Relaxed structures: Immm K2PtS2(011) on Fd-3m Ge(111)

4 cells of K2PtS2(011) on 6 of Ge(111), with [100] along [1-21]; the film is strained by +2.8% and −4.0% in the plane and +0.7% along its normal. The learned potential PET-MAD placed the film on the substrate, for up to three pairs of terminations. DFT then relaxed up to 6 Å on each side of the interface, with the rest of the substrate held and the rest of the film rigid, and the same atoms of each slab alone.

The interface (84 Ge, 6 H, 32 K, 16 Pt and 32 S atoms), relaxed in r2SCAN+rVV10:
170
Lattice="0 6.9296 0 -12.0024 0 0 0 0 60.48" pbc="T T F"
H -9.992 1.156 7.861
H -5.991 1.156 7.861
H -1.99 1.156 7.861
H -11.992 4.621 7.861
H -7.991 4.621 7.861
H -3.99 4.621 7.861
Ge -9.993 1.157 9.403
Ge -5.992 1.157 9.403
Ge -1.992 1.157 9.403
Ge -11.994 4.622 9.403
Ge -7.993 4.622 9.403
Ge -3.992 4.622 9.403
Ge -11.994 2.312 10.182
Ge -7.994 2.312 10.182
Ge -3.993 2.312 10.182
Ge -9.994 5.776 10.182
Ge -5.993 5.776 10.182
Ge -1.992 5.776 10.182
Ge -11.995 2.311 12.627
Ge -7.994 2.311 12.627
Ge -3.993 2.311 12.627
Ge -9.994 5.775 12.627
Ge -5.994 5.775 12.627
Ge -1.993 5.775 12.627
Ge -11.995 0.001 13.449
Ge -7.995 0.001 13.449
Ge -3.994 0.001 13.449
Ge -9.995 3.465 13.449
Ge -5.994 3.465 13.449
Ge -1.994 3.465 13.449
Ge -8.002 0 15.898
Ge -4.001 0 15.898
Ge 0 0 15.898
Ge -10.002 3.465 15.898
Ge -6.001 3.465 15.898
Ge -2 3.465 15.898
Ge -10.002 1.155 16.715
Ge -6.001 1.155 16.715
Ge -2 1.155 16.715
Ge -8.002 4.62 16.715
Ge -4.001 4.62 16.715
Ge 0 4.62 16.715
Ge -10.002 1.155 19.165
Ge -6.001 1.155 19.165
Ge -2 1.155 19.165
Ge -8.002 4.62 19.165
Ge -4.001 4.62 19.165
Ge 0 4.62 19.165
Ge -8.002 2.31 19.981
Ge -4.001 2.31 19.981
Ge 0 2.31 19.981
Ge -10.002 5.775 19.981
Ge -6.001 5.775 19.981
Ge -2 5.775 19.981
Ge -8.002 2.31 22.431
Ge -4.001 2.31 22.431
Ge 0 2.31 22.431
Ge -10.002 5.775 22.431
Ge -6.001 5.775 22.431
Ge -2 5.775 22.431
Ge -8.002 0 23.248
Ge -4.001 0 23.248
Ge 0 0 23.248
Ge -10.002 3.465 23.248
Ge -6.001 3.465 23.248
Ge -2 3.465 23.248
Ge -11.998 0.009 25.71
Ge -7.974 0.021 25.7
Ge -10.031 3.47 25.709
Ge -6.012 3.461 25.683
Ge -2.014 3.453 25.706
Ge -4.004 6.916 25.693
Ge -9.985 1.142 26.51
Ge -2.018 1.134 26.513
Ge -5.96 1.171 26.533
Ge -8.023 4.629 26.451
Ge -4.014 4.594 26.504
Ge -0.031 4.634 26.55
Ge -7.942 4.553 28.896
Ge -6.102 1.177 28.986
Ge -1.933 1.231 28.98
Ge -9.954 1.278 28.984
Ge -4.188 4.67 28.961
Ge -0.063 4.52 29.075
Ge -9.971 5.788 29.336
Ge -2.173 5.81 29.707
Ge -3.983 2.327 29.766
Ge -6.111 5.835 29.908
Ge -11.97 2.232 29.998
Ge -8.006 2.365 30.039
S -3.133 5.99 32.054
K -11.889 6.274 32.104
S -3.708 2.489 32.334
K -6.429 0.771 32.456
K -6.444 4.133 32.471
K -11.987 2.794 32.976
S -9.518 4.445 33.029
S -9.565 0.943 33.091
Pt -2.626 0.781 33.542
Pt -2.688 4.262 33.55
Pt -8.612 2.683 34.304
Pt -8.594 6.148 34.307
S -1.72 5.973 34.87
S -2.136 2.524 35.115
S -7.6 0.95 35.516
S -7.56 4.418 35.493
K -4.859 6.137 35.748
K -11.008 0.892 35.841
K -5.064 2.665 35.795
K -10.91 4.428 35.864
K -1.929 0.934 38.024
K -7.93 2.667 38.024
K -1.929 4.399 38.024
K -7.93 6.132 38.024
S -5.231 0.931 38.503
S -11.232 2.663 38.503
S -5.231 4.396 38.503
S -11.232 6.128 38.503
Pt -10.261 0.93 39.754
Pt -4.26 2.662 39.754
Pt -10.261 4.394 39.754
Pt -4.26 6.127 39.754
S -3.292 0.93 41.002
S -9.293 2.662 41.002
S -3.292 4.395 41.002
S -9.293 6.127 41.002
K -6.595 0.923 41.48
K -0.594 2.655 41.48
K -6.595 4.387 41.48
K -0.594 6.12 41.48
K -9.55 0.934 43.684
K -3.548 2.667 43.684
K -9.55 4.399 43.684
K -3.548 6.132 43.684
S -0.85 0.931 44.163
S -6.851 2.663 44.163
S -0.85 4.396 44.163
S -6.851 6.128 44.163
Pt -5.879 0.93 45.414
Pt -11.88 2.662 45.414
Pt -5.879 4.394 45.414
Pt -11.88 6.127 45.414
S -10.913 0.93 46.662
S -4.912 2.662 46.662
S -10.913 4.395 46.662
S -4.912 6.127 46.662
K -2.214 0.923 47.14
K -8.215 2.655 47.14
K -2.214 4.387 47.14
K -8.215 6.12 47.14
K -5.178 0.923 49.292
K -11.179 2.656 49.292
K -5.178 4.388 49.292
K -11.179 6.121 49.292
S -8.458 0.923 49.808
S -2.457 2.655 49.808
S -8.458 4.388 49.808
S -2.457 6.12 49.808
Pt -1.462 0.922 51.052
Pt -7.463 2.654 51.052
Pt -1.462 4.386 51.052
Pt -7.463 6.119 51.052
S -6.517 0.923 52.307
S -0.516 2.655 52.307
S -6.517 4.388 52.307
S -0.516 6.12 52.307
K -9.883 0.915 52.647
K -3.882 2.647 52.647
K -9.883 4.38 52.647
K -3.882 6.112 52.647

The strained slab of Immm K2PtS2(011) alone (32 K, 16 Pt and 32 S atoms), relaxed in r2SCAN+rVV10:
80
Lattice="0 6.9296 0 -12.0024 0 0 0 0 33.6" pbc="T T F"
K -6.349 0.963 6.744
K -0.35 2.696 6.738
K -6.348 4.428 6.743
K -0.345 6.16 6.748
S -9.692 0.964 7.045
S -3.689 2.696 7.044
S -9.691 4.428 7.044
S -3.691 6.16 7.044
Pt -2.744 0.963 8.309
Pt -8.744 2.696 8.309
Pt -2.744 4.428 8.309
Pt -8.745 6.161 8.309
S -7.756 0.964 9.565
S -1.753 2.696 9.563
S -7.755 4.429 9.564
S -1.756 6.16 9.565
K -11.012 0.963 10.073
K -5.011 2.694 10.071
K -11.013 4.425 10.07
K -5.011 6.159 10.072
K -1.981 0.963 12.25
K -7.982 2.695 12.25
K -1.981 4.428 12.25
K -7.982 6.16 12.25
S -5.283 0.959 12.729
S -11.284 2.692 12.729
S -5.283 4.424 12.729
S -11.284 6.157 12.729
Pt -10.313 0.958 13.979
Pt -4.311 2.691 13.979
Pt -10.313 4.423 13.979
Pt -4.311 6.155 13.979
S -3.344 0.958 15.228
S -9.345 2.691 15.228
S -3.344 4.423 15.228
S -9.345 6.155 15.228
K -6.647 0.951 15.706
K -0.646 2.683 15.706
K -6.647 4.416 15.706
K -0.646 6.148 15.706
K -9.601 0.963 17.909
K -3.6 2.695 17.909
K -9.601 4.428 17.909
K -3.6 6.16 17.909
S -0.902 0.959 18.389
S -6.903 2.692 18.389
S -0.902 4.424 18.389
S -6.903 6.157 18.389
Pt -5.931 0.958 19.639
Pt -11.932 2.691 19.639
Pt -5.931 4.423 19.639
Pt -11.932 6.155 19.639
S -10.965 0.958 20.887
S -4.964 2.691 20.887
S -10.965 4.423 20.887
S -4.964 6.155 20.887
K -2.266 0.951 21.365
K -8.267 2.683 21.365
K -2.266 4.416 21.365
K -8.267 6.148 21.365
K -5.23 0.952 23.518
K -11.231 2.684 23.518
K -5.23 4.417 23.518
K -11.231 6.149 23.518
S -8.51 0.951 24.034
S -2.509 2.684 24.034
S -8.51 4.416 24.034
S -2.509 6.149 24.034
Pt -1.514 0.95 25.277
Pt -7.515 2.683 25.277
Pt -1.514 4.415 25.277
Pt -7.515 6.147 25.277
S -6.569 0.951 26.533
S -0.568 2.684 26.533
S -6.569 4.416 26.533
S -0.568 6.148 26.533
K -9.935 0.943 26.872
K -3.934 2.676 26.872
K -9.935 4.408 26.872
K -3.934 6.141 26.872
